Relaxed surfaces of TiBa3Fe2O8 (P4/mmm)

Miller indices refer to the conventional cell with roughly a = 4.0 Å, c = 12.1 Å. A slab's termination, or an adsorbate's site, needn't be the most stable one. Unless it was free, the lattice is the bulk crystal's, which may come from another functional.

A (110) slab (12 Ba, 8 Fe, 32 O and 4 Ti atoms), relaxed in r2SCAN+U with the first 22 atoms held:
56
Lattice="5.633 0 0 0 12.172 0 0 0 27.066" pbc="T T F"
Ti 2.816 0 12.125
O 2.816 1.976 12.125
Ba 0 2.073 12.125
Fe 2.816 3.883 12.125
Ba 0 6.086 12.125
Fe 2.816 8.289 12.125
Ba 0 10.099 12.125
O 2.816 10.196 12.125
O 1.408 0 13.533
O 4.225 0 13.533
O 1.408 4.219 13.533
O 4.225 4.219 13.533
O 1.408 7.953 13.533
O 4.225 7.953 13.533
Ti 0 0 14.941
O 0 1.976 14.941
Ba 2.816 2.073 14.941
Fe 0 3.883 14.941
Ba 2.816 6.086 14.941
Fe 0 8.289 14.941
Ba 2.816 10.099 14.941
O 0 10.196 14.941
O 1.479 8.132 8.117
O 4.156 0.049 8.188
O 5.533 5.604 8.756
Ba 2.797 6.165 9.022
Ba 2.857 10.084 9.123
O 0.149 2.05 9.251
Ba 2.842 2.022 9.309
Ti 5.437 0.011 9.385
Fe 0.238 8.247 9.409
O 0.094 10.278 9.391
Fe 0.025 4.002 9.559
O 4.22 7.999 10.494
O 1.639 0.041 10.59
O 4.173 4.074 10.729
O 1.532 4.248 10.7
O 1.484 7.867 10.834
O 4.361 0.072 10.861
O 1.545 0.072 16.205
O 4.3 7.866 16.232
O 1.356 4.075 16.337
O 4.349 4.247 16.365
O 4.455 0.042 16.476
O 1.403 7.999 16.571
Fe 2.842 4.004 17.507
Ti 2.621 0.01 17.681
Fe 3.054 8.244 17.657
O 2.91 10.278 17.675
Ba 0.026 2.022 17.757
O 2.965 2.052 17.815
Ba 0.04 10.084 17.943
Ba 5.614 6.166 18.042
O 2.718 5.61 18.303
O 1.34 0.049 18.879
O 4.296 8.132 18.949

A (110) slab (12 Ba, 8 Fe, 32 O and 4 Ti atoms), relaxed in r2SCAN+U with the first 28 atoms held:
56
Lattice="5.633 0 0 0 12.172 0 0 0 25.6577" pbc="T T F"
O 1.408 0 10.716
O 4.225 0 10.716
O 1.408 4.219 10.716
O 4.225 4.219 10.716
O 1.408 7.953 10.716
O 4.225 7.953 10.716
Ti 2.816 0 12.125
O 2.816 1.976 12.125
Ba 0 2.073 12.125
Fe 2.816 3.883 12.125
Ba 0 6.086 12.125
Fe 2.816 8.289 12.125
Ba 0 10.099 12.125
O 2.816 10.196 12.125
O 1.408 0 13.533
O 4.225 0 13.533
O 1.408 4.219 13.533
O 4.225 4.219 13.533
O 1.408 7.953 13.533
O 4.225 7.953 13.533
Ti 0 0 14.941
O 0 1.976 14.941
Ba 2.816 2.073 14.941
Fe 0 3.883 14.941
Ba 2.816 6.086 14.941
Fe 0 8.289 14.941
Ba 2.816 10.099 14.941
O 0 10.196 14.941
O 1.326 -0.001 7.989
O 4.306 -0.001 7.989
O 1.132 4.208 8.136
O 4.501 4.208 8.136
O 1.131 7.964 8.136
O 4.502 7.964 8.136
Ba 2.816 2.021 8.833
Ba 2.816 10.156 8.832
Ba 2.816 6.084 8.906
Ti 0 0.003 9.249
Fe 0 3.869 9.435
Fe 0 8.304 9.434
O 0 1.99 9.532
O 0 10.181 9.534
O 1.367 12.144 16.59
O 4.266 12.144 16.59
O 1.381 4.074 16.672
O 4.252 4.074 16.672
O 1.342 8.022 16.773
O 4.291 8.022 16.773
Ba 0 2.129 17.699
Ba 0 5.999 17.714
Fe 2.816 8.593 17.699
Ba 0 10.052 17.667
Ti 2.816 12.14 17.687
Fe 2.816 3.873 17.862
O 2.816 1.572 18.465
O 2.816 10.416 18.451

A (102) slab (24 Ba, 16 Fe, 64 O and 8 Ti atoms), relaxed in r2SCAN+U with the first 50 atoms held:
112
Lattice="7.9662 0 0 0 14.5471 0 0 0 30.1533" pbc="T T F"
O 0 3.382 12.255
O 3.983 3.382 12.255
Ba 1.992 10.829 12.368
Ba 5.975 10.829 12.368
Ti 0 8.003 12.899
O 1.992 8.003 12.899
Ti 3.983 8.003 12.899
O 5.975 8.003 12.899
Ba 1.992 5.178 13.43
Ba 5.975 5.178 13.43
O 0 12.624 13.543
O 3.983 12.624 13.543
O 1.992 2.292 13.921
O 5.975 2.292 13.921
O 0 9.657 13.981
O 3.983 9.657 13.981
Fe 0 2.574 14.106
Fe 3.983 2.574 14.106
O 0 6.913 14.566
O 3.983 6.913 14.566
Ba 1.992 14.186 14.566
Ba 5.975 14.186 14.566
Fe 0 11.252 15.025
Fe 3.983 11.252 15.025
O 0 4.169 15.15
O 3.983 4.169 15.15
O 1.992 11.534 15.21
O 5.975 11.534 15.21
O 0 1.201 15.588
O 3.983 1.201 15.588
Ba 1.992 8.647 15.701
Ba 5.975 8.647 15.701
Ti 0 5.822 16.232
O 1.992 5.822 16.232
Ti 3.983 5.822 16.232
O 5.975 5.822 16.232
Ba 1.992 2.997 16.763
Ba 5.975 2.997 16.763
O 0 10.443 16.876
O 3.983 10.443 16.876
O 1.992 0.11 17.254
O 5.975 0.11 17.254
O 0 7.476 17.314
O 3.983 7.476 17.314
Fe 0 0.392 17.439
Fe 3.983 0.392 17.439
O 0 4.732 17.898
O 3.983 4.732 17.898
Ba 1.992 12.005 17.898
Ba 5.975 12.005 17.898
O 0 11.592 8.064
O 0 8.611 8.603
O 3.983 8.54 8.717
Ba 1.89 13.002 9.156
Ba 6.076 13.002 9.156
Ti 0 10.272 9.266
O 2.059 10.349 9.583
O 5.907 10.349 9.583
Ti 3.983 10.016 9.675
Ba 1.904 7.54 9.932
Ba 6.062 7.54 9.932
O 0 0.219 10.23
O 3.983 0.336 10.291
O 1.995 4.564 10.398
O 5.971 4.564 10.398
O 3.983 12 10.501
O 0 11.892 10.744
Fe 0 4.647 10.892
Fe 3.983 4.672 10.896
Ba 1.986 1.764 11.077
Ba 5.98 1.764 11.077
O 0 9.003 11.331
O 3.983 9.133 11.316
O 3.983 6.331 11.73
Fe 0 13.467 11.744
Fe 3.983 13.495 11.672
O 0 6.269 11.753
O 1.995 13.793 11.907
O 5.971 13.793 11.907
O 3.983 1.955 18.417
Fe 0 9.183 18.404
Fe 3.983 9.197 18.395
O 1.995 9.206 18.546
O 5.971 9.206 18.546
O 0 1.906 18.606
Ba 2.052 6.426 19.01
Ba 5.914 6.426 19.01
O 0 13.674 19
O 3.983 13.721 19.053
Ti 0 3.805 19.457
O 1.907 3.517 19.587
O 6.059 3.517 19.587
Ti 3.983 3.594 19.8
O 0 10.88 19.785
O 3.983 10.891 19.783
Ba 2.053 0.878 20.083
Ba 5.913 0.878 20.083
O 0 8.115 20.278
O 3.983 8.115 20.301
Fe 0 12.562 20.497
Fe 3.983 12.559 20.521
O 0 5.232 20.636
O 3.983 5.249 20.677
O 3.983 2.318 21.025
O 1.988 12.712 20.997
O 5.978 12.712 20.997
Ba 1.99 9.636 21.109
Ba 5.977 9.636 21.109
Fe 0 6.81 21.632
Fe 3.983 6.807 21.667
O 1.981 7.102 22.057
O 5.985 7.102 22.057

A (100) slab (18 Ba, 12 Fe, 48 O and 6 Ti atoms), relaxed in r2SCAN+U with the first 28 atoms held:
84
Lattice="7.9662 0 0 0 12.172 0 0 0 25.7578" pbc="T T F"
Ti 0 0 11.883
O 1.992 0 11.883
Ti 3.983 0 11.883
O 5.975 0 11.883
O 0 1.976 11.883
O 3.983 1.976 11.883
Fe 0 3.883 11.883
Fe 3.983 3.883 11.883
O 1.992 4.219 11.883
O 5.975 4.219 11.883
O 1.992 7.953 11.883
O 5.975 7.953 11.883
Fe 0 8.289 11.883
Fe 3.983 8.289 11.883
O 0 10.196 11.883
O 3.983 10.196 11.883
O 0 0 13.875
O 3.983 0 13.875
Ba 1.992 2.073 13.875
Ba 5.975 2.073 13.875
O 0 4.219 13.875
O 3.983 4.219 13.875
Ba 1.992 6.086 13.875
Ba 5.975 6.086 13.875
O 0 7.953 13.875
O 3.983 7.953 13.875
Ba 1.992 10.099 13.875
Ba 5.975 10.099 13.875
O 1.992 4.163 7.8
O 5.975 4.163 7.8
O 1.992 8.009 7.8
O 5.975 8.009 7.8
O 0 1.922 7.946
O 3.983 1.922 7.946
O 0 10.25 7.946
O 3.983 10.25 7.946
O 1.992 0 7.965
O 5.975 0 7.965
Fe 0 3.772 7.968
Fe 3.983 3.772 7.968
Fe 0 8.4 7.968
Fe 3.983 8.4 7.968
Ti 0 0 8.061
Ti 3.983 0 8.061
Ba 1.992 6.086 9.697
Ba 5.975 6.086 9.697
Ba 1.992 2.07 9.839
Ba 5.975 2.07 9.839
Ba 1.992 10.102 9.839
Ba 5.975 10.102 9.839
O 0 0 9.907
O 3.983 0 9.907
O 0 4.192 9.867
O 3.983 4.192 9.867
O 0 7.98 9.867
O 3.983 7.98 9.867
O 1.992 0 15.913
O 5.975 0 15.913
O 0 1.999 15.911
O 3.983 1.999 15.911
Fe 0 3.925 15.881
Fe 3.983 3.925 15.881
O 1.992 4.267 15.908
O 5.975 4.267 15.908
O 1.992 7.905 15.908
O 5.975 7.905 15.908
Fe 0 8.247 15.881
Fe 3.983 8.247 15.881
O 0 10.173 15.911
O 3.983 10.173 15.911
Ti 0 0 15.956
Ti 3.983 0 15.956
O 0 0 17.833
O 3.983 0 17.833
Ba 1.992 2.113 17.768
Ba 5.975 2.113 17.768
O 0 4.196 17.827
O 3.983 4.196 17.827
O 0 7.976 17.827
O 3.983 7.976 17.827
Ba 1.992 10.059 17.768
Ba 5.975 10.059 17.768
Ba 1.992 6.086 17.888
Ba 5.975 6.086 17.888

A (101) slab (18 Ba, 12 Fe, 48 O and 6 Ti atoms), relaxed in r2SCAN+U with the first 30 atoms held:
84
Lattice="7.9662 0 0 3.9831 12.8071 0 0 0 27.1567" pbc="T T F"
O 3.983 9.71 11.686
O 7.966 9.71 11.686
O 1.992 5.081 12.266
O 5.975 5.081 12.266
Ba 5.975 11.68 12.33
Ba 9.958 11.68 12.33
Fe 3.983 5.401 12.371
Fe 7.966 5.401 12.371
O 3.983 0.913 12.998
O 7.966 0.913 12.998
O 3.983 7.212 12.964
O 7.966 7.212 12.964
Ba 1.992 2.687 13.578
Ba 5.975 2.687 13.578
Ti 3.983 9.091 13.578
O 5.975 9.091 13.578
Ti 7.966 9.091 13.578
O 9.958 9.091 13.578
O 3.983 4.461 14.159
O 7.966 4.461 14.159
O 3.983 10.969 14.193
O 7.966 10.969 14.193
Ba 5.975 6.501 14.826
Ba 9.958 6.501 14.826
Fe 3.983 12.781 14.786
Fe 7.966 12.781 14.786
O 1.992 0.294 14.891
O 5.975 0.294 14.891
O 3.983 8.471 15.471
O 7.966 8.471 15.471
O 3.983 11.27 8.024
O 1.98 6.324 8.368
O 5.986 6.324 8.368
Ba 1.9 0.198 8.672
Ba 6.066 0.198 8.672
Fe 3.983 6.679 8.677
Fe 7.966 6.67 8.72
O 3.983 8.461 9.171
O 7.966 8.462 9.246
O 7.966 2.09 9.251
O 3.983 2.173 9.265
Ti 3.983 10.36 9.524
Ba 1.992 3.934 9.68
Ba 5.974 3.934 9.68
O 6.062 10.448 9.707
O 9.87 10.448 9.707
Ti 7.966 10.225 9.928
O 7.966 12.243 10.227
O 3.983 5.729 10.349
O 7.966 5.707 10.366
O 3.983 12.244 10.463
Fe 3.983 1.242 10.962
Fe 7.966 1.24 11.035
Ba 5.909 7.815 11.012
Ba 10.023 7.815 11.012
O 1.998 1.542 11.099
O 5.968 1.542 11.099
O 1.985 3.832 16.058
O 5.981 3.832 16.058
Fe 3.983 4.135 16.122
Ba 5.909 10.366 16.144
Ba 10.023 10.366 16.144
Fe 7.966 4.133 16.194
O 3.983 5.938 16.694
O 3.983 12.452 16.808
O 7.966 12.474 16.79
O 7.966 5.939 16.929
Ti 7.966 7.957 17.229
O 6.063 7.734 17.45
O 9.87 7.734 17.45
Ba 1.991 1.44 17.476
Ba 5.975 1.44 17.476
Ti 3.983 7.821 17.632
O 7.966 3.202 17.892
O 3.983 3.284 17.906
O 7.966 9.72 17.911
O 3.983 9.72 17.986
Fe 7.966 11.512 18.436
Ba 2.083 5.176 18.485
Ba 5.883 5.176 18.485
Fe 3.983 11.502 18.48
O 5.986 11.857 18.789
O 9.946 11.857 18.789
O 3.983 6.912 19.133

A (201) slab (36 Ba, 24 Fe, 96 O and 12 Ti atoms), relaxed in r2SCAN+U with the first 58 atoms held:
168
Lattice="7.9662 0 0 3.9831 24.6676 0 0 0 27.5925" pbc="T T F"
Ba 1.992 4.398 11.831
Ba 5.975 4.398 11.831
O 3.983 6.24 12.132
O 7.966 6.24 12.132
O 5.975 18.574 12.132
O 9.958 18.574 12.132
Fe 3.983 18.907 12.187
Fe 7.966 18.907 12.187
Ba 1.992 8.358 12.479
Ba 5.975 8.358 12.479
O 3.983 20.788 12.494
O 7.966 20.788 12.494
O 3.983 10.404 12.814
O 7.966 10.404 12.814
Ti 3.983 22.738 12.814
O 5.975 22.738 12.814
Ti 7.966 22.738 12.814
O 9.958 22.738 12.814
O 3.983 0.021 13.133
O 7.966 0.021 13.133
Ba 5.975 12.45 13.148
Ba 9.958 12.45 13.148
Fe 3.983 1.902 13.44
Fe 7.966 1.902 13.44
O 1.992 2.235 13.495
O 5.975 2.235 13.495
O 3.983 14.568 13.495
O 7.966 14.568 13.495
Ba 5.975 16.41 13.796
Ba 9.958 16.41 13.796
O 1.992 5.919 14.098
O 5.975 5.919 14.098
O 3.983 18.253 14.098
O 7.966 18.253 14.098
Fe 3.983 6.251 14.152
Fe 7.966 6.251 14.152
Ba 5.975 20.371 14.444
Ba 9.958 20.371 14.444
O 3.983 8.132 14.46
O 7.966 8.132 14.46
O 1.992 10.083 14.779
Ti 3.983 10.083 14.779
O 5.975 10.083 14.779
Ti 7.966 10.083 14.779
O 3.983 22.417 14.779
O 7.966 22.417 14.779
O 3.983 12.033 15.098
O 7.966 12.033 15.098
Ba 5.975 24.462 15.114
Ba 9.958 24.462 15.114
Fe 3.983 13.914 15.406
Fe 7.966 13.914 15.406
O 3.983 1.913 15.46
O 7.966 1.913 15.46
O 5.975 14.247 15.46
O 9.958 14.247 15.46
Ba 1.992 3.755 15.762
Ba 5.975 3.755 15.762
Ba 1.911 5.471 7.841
O 5.957 19.223 8.076
O 9.924 19.219 8.078
O 3.826 7.135 8.263
O 8.095 7.172 8.259
Fe 3.997 19.628 8.348
Fe 7.973 19.613 8.352
Ba 5.964 8.775 8.496
Ba 1.99 9.127 8.61
O 3.948 21.47 8.59
O 7.934 21.465 8.599
O 3.982 11.098 8.909
O 7.963 11.096 8.91
O 5.914 23.384 8.897
O 9.876 23.39 8.897
Ti 8.075 23.323 9.014
Ti 4.104 23.362 9.021
O 7.935 0.611 9.229
O 3.93 0.652 9.152
O 1.569 3.298 9.237
Ba 5.973 13.082 9.287
Ba 9.957 13.128 9.322
O 6.007 2.929 9.391
Fe 4.258 2.383 9.567
Fe 7.899 2.464 9.573
O 3.98 15.198 9.599
O 7.967 15.199 9.599
Ba 5.97 17.003 9.726
Ba 9.955 17.011 9.732
O 3.977 18.932 10.136
O 7.959 18.927 10.142
O 1.981 6.492 10.179
O 5.974 6.712 10.19
Fe 3.989 6.915 10.161
Fe 7.946 6.921 10.171
O 3.946 8.805 10.527
O 7.999 8.807 10.536
Ba 5.984 21.003 10.485
Ba 9.976 20.995 10.477
Ti 3.998 10.746 10.736
Ti 7.946 10.747 10.736
O 1.991 10.788 10.811
O 5.973 10.753 10.815
O 3.986 23.059 10.84
O 7.967 23.082 10.835
Ba 2.01 0.442 11.128
O 4 12.717 11.146
O 7.947 12.717 11.146
Ba 6.027 0.351 11.194
O 3.97 2.519 11.42
O 7.948 2.486 11.518
Fe 3.989 14.601 11.46
Fe 7.958 14.601 11.459
O 5.974 14.931 11.518
O 9.957 14.908 11.515
O 4.001 5.667 16.074
O 5.975 17.913 16.078
O 9.959 17.89 16.074
Fe 3.977 18.22 16.133
Fe 7.975 18.22 16.133
O 7.98 5.634 16.172
Ba 5.922 7.803 16.399
O 3.966 20.104 16.447
O 7.985 20.104 16.447
Ba 1.973 7.712 16.465
O 7.966 9.739 16.757
O 3.981 9.762 16.753
O 5.976 22.033 16.782
O 9.959 22.068 16.777
Ti 3.969 22.075 16.856
Ti 7.986 22.074 16.857
Ba 1.983 11.817 17.108
Ba 5.956 11.825 17.115
O 4.02 24.016 17.065
O 7.934 24.013 17.056
Fe 4.003 1.232 17.421
Fe 7.961 1.239 17.431
O 5.975 1.441 17.402
O 2.003 1.661 17.413
O 3.989 13.889 17.457
O 7.974 13.894 17.451
Ba 5.977 15.81 17.86
Ba 9.962 15.818 17.866
Fe 4.05 5.689 18.019
Fe 7.692 5.771 18.026
O 3.986 17.623 17.994
O 7.966 17.622 17.994
O 5.942 5.225 18.202
Ba 5.975 19.693 18.271
Ba 9.959 19.739 18.306
O 2.414 4.855 18.356
O 4.014 7.542 18.364
O 8.019 7.502 18.441
Ti 3.862 9.459 18.571
Ti 7.857 9.498 18.579
O 2.052 9.437 18.696
O 6.056 9.431 18.696
O 3.985 21.723 18.683
O 7.969 21.725 18.683
O 4.019 11.351 19.002
O 7.999 11.356 18.993
Ba 5.977 23.694 18.982
Ba 9.968 24.046 19.097
Fe 3.97 13.193 19.245
Fe 7.96 13.208 19.241
O 3.854 0.981 19.334
O 8.123 1.018 19.33
O 6.009 13.602 19.514
O 9.976 13.598 19.517
Ba 2.072 2.683 19.751
